Relaxed structures: Pm-3m Sr3SnO(100) on P-1 HfZrO4(001) [baddeleyite (001)]

1 cell of Sr3SnO(100) on 1 of HfZrO4(001), with [001] along [100]; the film is strained by +1.2% and −0.3% in the plane and −0.2% along its normal. The learned potential PET-MAD placed the film on the substrate, for up to three pairs of terminations. DFT then relaxed up to 6 Å on each side of the interface, with the rest of the substrate held and the rest of the film rigid, and the same atoms of each slab alone.

The interface (8 Hf, 35 O, 3 Sn, 9 Sr and 8 Zr atoms), relaxed in r2SCAN+rVV10:
63
Lattice="5.1182 0 0 0.0125 5.1936 0 0 0 50.4" pbc="T T F"
O 2.811 3.72 7.689
O 5.106 1.075 8.032
Zr 1.569 5.01 8.585
Hf 3.939 2.479 8.866
O 0.357 3.677 9.348
O 2.361 1.356 9.755
O 2.75 3.999 10.259
O 4.689 1.725 10.795
Hf 1.266 2.856 11.17
Zr 3.507 0.26 11.552
O 0.067 4.308 11.916
O 1.918 1.36 12.511
O 2.393 3.861 12.821
O 4.216 0.894 13.507
Zr 0.838 4.999 13.782
Hf 3.048 2.41 14.21
O 4.775 3.48 14.487
O 1.483 1.296 15.191
O 1.979 3.943 15.407
O 3.805 1.758 16.11
Hf 0.415 2.828 16.387
Zr 2.624 0.239 16.815
O 4.364 4.344 17.09
O 1.045 1.368 17.803
O 1.555 3.859 18.019
O 3.354 0.883 18.731
Zr 5.094 4.988 19.006
Hf 2.185 2.399 19.434
O 3.913 3.469 19.711
O 0.621 1.284 20.415
O 1.117 3.932 20.631
O 2.943 1.747 21.334
Hf 4.67 2.817 21.611
Zr 1.762 0.228 22.039
O 3.502 4.333 22.314
O 0.19 1.347 23.009
O 0.685 3.838 23.273
O 2.507 0.898 23.943
Zr 4.232 4.98 24.242
Hf 1.306 2.36 24.668
O 3.004 3.505 24.965
O 4.898 1.251 25.585
O 0.269 3.908 25.94
O 2.13 1.608 26.609
Hf 3.782 2.813 26.816
Zr 0.939 0.167 27.35
O 2.53 4.059 27.817
O 4.661 1.589 28.138
O 1.123 0.175 29.638
Sr 1.117 2.764 29.63
Sr 3.626 0.099 29.733
Sr 1.097 0.18 32.21
Sn 3.67 2.758 32.19
O 1.105 0.174 34.755
Sr 3.664 0.174 34.755
Sr 1.111 2.771 34.755
Sr 1.105 0.174 37.316
Sn 3.67 2.771 37.316
O 1.101 0.172 39.941
Sr 3.661 0.178 39.907
Sr 1.106 2.772 39.9
Sn 3.664 2.772 42.269
Sr 1.099 0.173 42.627

The strained slab of Pm-3m Sr3SnO(100) alone (3 O, 3 Sn and 9 Sr atoms), relaxed in r2SCAN+rVV10:
15
Lattice="5.1182 0 0 0.0125 5.1936 0 0 0 26.88" pbc="T T F"
Sr 3.666 0.105 6.901
Sr 1.113 2.702 6.941
O 1.108 0.103 7.095
Sr 1.108 0.106 9.525
Sn 3.674 2.702 9.466
O 1.11 0.107 12.09
Sr 3.669 0.107 12.09
Sr 1.116 2.704 12.09
Sr 1.11 0.107 14.651
Sn 3.675 2.704 14.651
Sr 3.666 0.111 17.242
Sr 1.111 2.706 17.235
O 1.106 0.106 17.276
Sn 3.669 2.706 19.604
Sr 1.105 0.107 19.963

The interface (8 Hf, 35 O, 3 Sn, 9 Sr and 8 Zr atoms), relaxed in r2SCAN+rVV10:
63
Lattice="5.1182 0 0 0.0125 5.1936 0 0 0 50.4" pbc="T T F"
O 3.239 4.133 7.686
O 0.469 1.612 8.007
Hf 2.005 2.866 8.61
Zr 4.379 0.219 8.815
O 0.769 4.178 9.35
O 2.803 1.336 9.746
O 3.156 3.843 10.269
O 5.11 0.973 10.786
Zr 1.675 5.004 11.179
Hf 3.931 2.415 11.562
O 0.477 3.546 11.926
O 2.356 1.329 12.513
O 2.816 3.974 12.829
O 4.668 1.769 13.501
Hf 1.277 2.839 13.778
Zr 3.487 0.25 14.206
O 0.108 4.355 14.481
O 1.907 1.379 15.193
O 2.418 3.871 15.409
O 4.216 0.894 16.121
Zr 0.838 4.999 16.396
Hf 3.048 2.41 16.824
O 4.775 3.48 17.102
O 1.483 1.296 17.805
O 1.979 3.943 18.021
O 3.805 1.758 18.725
Hf 0.415 2.828 19.002
Zr 2.624 0.239 19.43
O 4.364 4.344 19.705
O 1.045 1.368 20.417
O 1.555 3.859 20.633
O 3.354 0.883 21.345
Zr 5.094 4.988 21.62
Hf 2.185 2.399 22.048
O 3.913 3.469 22.326
O 0.627 1.287 23.013
O 1.109 3.947 23.274
O 2.955 1.718 23.94
Hf 4.663 2.814 24.236
Zr 1.743 0.253 24.67
O 3.453 4.285 24.964
O 0.204 1.363 25.585
O 0.702 3.852 25.935
O 2.55 1.023 26.635
Zr 4.214 4.964 26.838
Hf 1.349 2.429 27.353
O 2.909 3.727 27.82
O 5.088 1.041 28.133
O 1.542 2.414 29.629
Sr 1.529 5.025 29.624
Sr 4.036 2.505 29.724
Sr 1.51 2.41 32.19
Sn 4.084 5.03 32.179
O 1.52 2.417 34.734
Sr 4.079 2.417 34.734
Sr 1.526 5.014 34.734
Sr 1.52 2.417 37.296
Sn 4.085 5.014 37.296
O 1.516 2.416 39.921
Sr 4.076 2.421 39.887
Sr 1.521 5.016 39.879
Sn 4.08 5.015 42.249
Sr 1.515 2.417 42.607

The interface (8 Hf, 35 O, 3 Sn, 9 Sr and 8 Zr atoms), relaxed in r2SCAN+rVV10:
63
Lattice="5.1182 0 0 0.0125 5.1936 0 0 0 48" pbc="T T F"
O 2.811 3.72 6.533
O 5.106 1.075 6.875
Zr 1.569 5.01 7.429
Hf 3.939 2.479 7.71
O 0.357 3.677 8.191
O 2.361 1.356 8.598
O 2.75 3.999 9.103
O 4.689 1.725 9.639
Hf 1.266 2.856 10.014
Zr 3.507 0.26 10.396
O 0.067 4.308 10.759
O 1.918 1.36 11.355
O 2.393 3.861 11.665
O 4.216 0.894 12.351
Zr 0.838 4.999 12.626
Hf 3.048 2.41 13.054
O 4.775 3.48 13.331
O 1.483 1.296 14.034
O 1.979 3.943 14.251
O 3.805 1.758 14.954
Hf 0.415 2.828 15.231
Zr 2.624 0.239 15.659
O 4.364 4.344 15.934
O 1.045 1.368 16.646
O 1.555 3.859 16.863
O 3.354 0.883 17.575
Zr 5.094 4.988 17.85
Hf 2.185 2.399 18.278
O 3.913 3.469 18.555
O 0.621 1.284 19.258
O 1.117 3.932 19.474
O 2.943 1.747 20.178
Hf 4.67 2.817 20.455
Zr 1.762 0.228 20.883
O 3.502 4.333 21.158
O 0.195 1.353 21.845
O 0.69 3.851 22.13
O 2.497 0.868 22.802
Zr 4.223 4.969 23.091
Hf 1.323 2.367 23.501
O 3.065 3.441 23.798
O 4.931 1.233 24.403
O 0.275 3.882 24.834
O 2.112 1.704 25.437
Hf 3.76 2.817 25.731
Zr 0.949 0.193 26.085
O 2.795 4.4 26.489
O 4.696 1.456 26.924
Sr 3.446 0.469 28.668
Sn 0.782 3.427 29.059
Sr 0.807 0.762 31.419
Sr 3.347 3.285 31.426
O 3.365 0.69 31.499
Sr 3.365 0.68 33.994
Sn 0.812 3.277 33.994
Sr 0.806 0.68 36.556
O 3.365 0.68 36.556
Sr 3.371 3.277 36.556
Sr 3.362 0.677 39.124
Sn 0.81 3.277 39.23
O 3.361 0.674 41.549
Sr 0.798 0.674 41.727
Sr 3.364 3.271 41.706

The strained slab of Pm-3m Sr3SnO(100) alone (3 O, 3 Sn and 9 Sr atoms), relaxed in r2SCAN+rVV10:
15
Lattice="5.1182 0 0 0.0125 5.1936 0 0 0 26.88" pbc="T T F"
Sr 3.19 0.262 7.009
Sn 0.637 2.859 7.438
Sr 0.631 0.262 9.653
O 3.19 0.262 9.682
Sr 3.196 2.859 9.663
Sr 3.191 0.262 12.229
Sn 0.638 2.858 12.229
Sr 0.632 0.262 14.791
O 3.191 0.262 14.791
Sr 3.197 2.858 14.791
Sr 3.188 0.258 17.359
Sn 0.636 2.858 17.465
O 3.187 0.255 19.785
Sr 3.19 2.852 19.941
Sr 0.623 0.255 19.962
